Relaxed structures from a DFT study of interstitial C in C (Fd-3m)

They can include metastable forms, forms that only their symmetry keeps from distorting, and reference structures, such as a clean host or a free molecule. Many lattices were held, and may come from another functional. Learned potentials proposed many of the starting structures, and made any amorphous part.

A supercell with the defect (217 C atoms, charge -1, net moment 1 μB), relaxed in HSE06:
217
Lattice="0 0 10.6793 0 -10.6793 0 10.6793 0 0" pbc="T T T"
C 0.447 -10.234 0.443
C 4.006 -10.235 0.442
C 7.562 -10.232 0.44
C 2.229 -8.456 0.439
C 5.785 -8.454 0.442
C 9.343 -8.454 0.443
C 0.446 -6.677 0.444
C 4.007 -6.674 0.445
C 7.567 -6.674 0.449
C 2.223 -4.898 0.446
C 9.346 -4.895 0.446
C 0.444 -3.115 0.446
C 7.567 -3.112 0.447
C 2.223 -1.335 0.448
C 5.784 -1.336 0.446
C 9.345 -1.333 0.445
C 5.785 -4.886 0.459
C 4.005 -3.122 0.458
C 3.117 -9.344 1.334
C 6.673 -9.344 1.335
C 10.234 -9.344 1.334
C 1.336 -7.566 1.331
C 4.895 -7.566 1.335
C 8.454 -7.566 1.338
C 3.113 -5.786 1.331
C 6.676 -5.786 1.338
C 10.234 -5.786 1.335
C 1.333 -4.005 1.334
C 4.895 -4.003 1.335
C 8.456 -4.005 1.335
C 3.113 -2.224 1.337
C 6.677 -2.224 1.332
C 10.234 -2.224 1.335
C 1.335 -0.444 1.337
C 4.895 -0.444 1.335
C 8.454 -0.444 1.332
C 2.228 -10.232 2.229
C 5.784 -10.235 2.227
C 9.343 -10.234 2.226
C 0.446 -8.454 2.226
C 4.005 -8.454 2.227
C 7.56 -8.456 2.23
C 2.222 -6.674 2.22
C 5.783 -6.674 2.224
C 9.344 -6.677 2.225
C 0.444 -4.895 2.223
C 4.005 -4.886 2.21
C 7.567 -4.898 2.224
C 2.223 -3.112 2.222
C 5.785 -3.122 2.212
C 9.346 -3.115 2.223
C 0.445 -1.333 2.225
C 4.006 -1.336 2.224
C 7.567 -1.335 2.221
C 1.341 -9.34 3.12
C 4.894 -9.345 3.123
C 8.448 -9.349 3.121
C 3.117 -7.552 3.109
C 6.668 -7.57 3.125
C 10.231 -7.566 3.115
C 1.331 -5.785 3.111
C 4.891 -5.759 3.089
C 8.454 -5.788 3.115
C 3.11 -4.005 3.103
C 6.679 -4.005 3.105
C 10.234 -4.005 3.113
C 4.896 -2.25 3.09
C 1.334 -2.223 3.113
C 8.458 -2.225 3.111
C 6.673 -0.456 3.11
C 3.119 -0.442 3.123
C 10.237 -0.443 3.115
C 0.45 -10.232 4.008
C 4.023 -10.239 4.02
C 7.554 -10.242 4.014
C 5.761 -8.451 4.025
C 9.338 -8.457 4.009
C 2.235 -8.447 4.014
C 0.441 -6.675 4.002
C 7.561 -6.674 4.008
C 4.003 -6.617 3.962
C 2.216 -4.885 3.996
C 5.788 -4.883 3.991
C 9.345 -4.898 4.003
C 0.443 -3.112 4.002
C 4.001 -3.128 3.99
C 7.573 -3.125 3.996
C 5.786 -1.389 3.965
C 2.226 -1.337 4.006
C 9.348 -1.335 4.002
C 4.878 -7.468 4.841
C 4.904 -0.55 4.842
C 6.632 -9.371 4.935
C 3.149 -9.315 4.926
C 10.234 -9.344 4.896
C 1.33 -7.553 4.896
C 8.442 -7.57 4.901
C 3.103 -5.757 4.882
C 6.682 -5.76 4.887
C 10.23 -5.786 4.893
C 1.324 -4.005 4.89
C 4.895 -4.006 4.885
C 8.464 -4.005 4.89
C 3.105 -2.253 4.884
C 6.686 -2.253 4.882
C 10.237 -2.223 4.892
C 8.458 -0.455 4.896
C 1.345 -0.442 4.899
C 5.83 -10.473 5.732
C 3.963 -8.232 5.736
C 2.244 -10.238 5.803
C 9.342 -10.235 5.785
C 0.448 -8.454 5.784
C 7.541 -8.452 5.809
C 9.344 -6.675 5.787
C 2.184 -6.618 5.782
C 5.796 -6.617 5.772
C 0.431 -4.886 5.784
C 4 -4.881 5.779
C 7.578 -4.884 5.781
C 2.211 -3.127 5.781
C 5.791 -3.131 5.779
C 9.357 -3.122 5.784
C 3.991 -1.399 5.77
C 7.602 -1.388 5.783
C 0.445 -1.335 5.786
C 4.896 -9.989 6.675
C 1.345 -9.345 6.673
C 8.445 -9.345 6.675
C 4.891 -8.694 6.677
C 10.234 -7.566 6.674
C 3.065 -7.47 6.656
C 6.723 -7.47 6.693
C 1.311 -5.759 6.671
C 4.895 -5.75 6.674
C 8.479 -5.76 6.678
C 3.105 -4.006 6.674
C 6.684 -4.006 6.674
C 10.234 -4.003 6.674
C 4.895 -2.26 6.674
C 1.312 -2.249 6.676
C 8.478 -2.249 6.672
C 3.067 -0.548 6.685
C 6.723 -0.548 6.663
C 10.235 -0.444 6.674
C 7.546 -10.238 7.545
C 2.249 -8.452 7.539
C 3.961 -10.474 7.616
C 0.448 -10.235 7.563
C 9.341 -8.454 7.564
C 5.825 -8.232 7.613
C 0.445 -6.675 7.562
C 3.993 -6.617 7.576
C 7.604 -6.619 7.567
C 2.212 -4.883 7.567
C 5.79 -4.881 7.569
C 9.359 -4.887 7.564
C 0.433 -3.122 7.564
C 3.999 -3.131 7.57
C 7.579 -3.127 7.568
C 2.188 -1.388 7.566
C 5.799 -1.398 7.579
C 9.345 -1.335 7.563
C 3.159 -9.371 8.413
C 6.641 -9.315 8.423
C 1.347 -7.57 8.447
C 8.445 -0.441 8.45
C 10.235 -9.344 8.452
C 8.459 -7.553 8.452
C 4.911 -7.467 8.508
C 3.107 -5.759 8.461
C 6.687 -5.757 8.467
C 10.238 -5.786 8.456
C 1.325 -4.004 8.458
C 4.895 -4.006 8.464
C 8.466 -4.006 8.459
C 3.104 -2.253 8.466
C 6.685 -2.254 8.464
C 10.232 -2.223 8.456
C 4.886 -0.551 8.507
C 1.332 -0.455 8.452
C 2.236 -10.242 9.335
C 5.766 -10.239 9.329
C 9.34 -10.232 9.34
C 0.451 -8.457 9.339
C 4.029 -8.451 9.324
C 7.554 -8.447 9.335
C 2.228 -6.674 9.341
C 9.349 -6.675 9.346
C 0.444 -4.898 9.346
C 9.347 -3.112 9.346
C 0.442 -1.334 9.346
C 7.563 -1.337 9.343
C 5.786 -6.617 9.387
C 4.001 -4.883 9.357
C 7.573 -4.885 9.353
C 2.216 -3.125 9.353
C 5.789 -3.128 9.358
C 4.004 -1.389 9.384
C 1.342 -9.349 10.227
C 4.896 -9.345 10.226
C 8.448 -9.34 10.228
C 3.121 -7.569 10.223
C 6.672 -7.552 10.239
C 10.238 -7.566 10.233
C 1.335 -5.788 10.234
C 8.458 -5.785 10.237
C 3.11 -4.004 10.244
C 6.68 -4.006 10.245
C 10.235 -4.005 10.236
C 1.332 -2.225 10.237
C 8.456 -2.223 10.235
C 3.117 -0.456 10.238
C 6.671 -0.442 10.226
C 10.232 -0.443 10.233
C 4.898 -5.758 10.26
C 4.893 -2.25 10.258
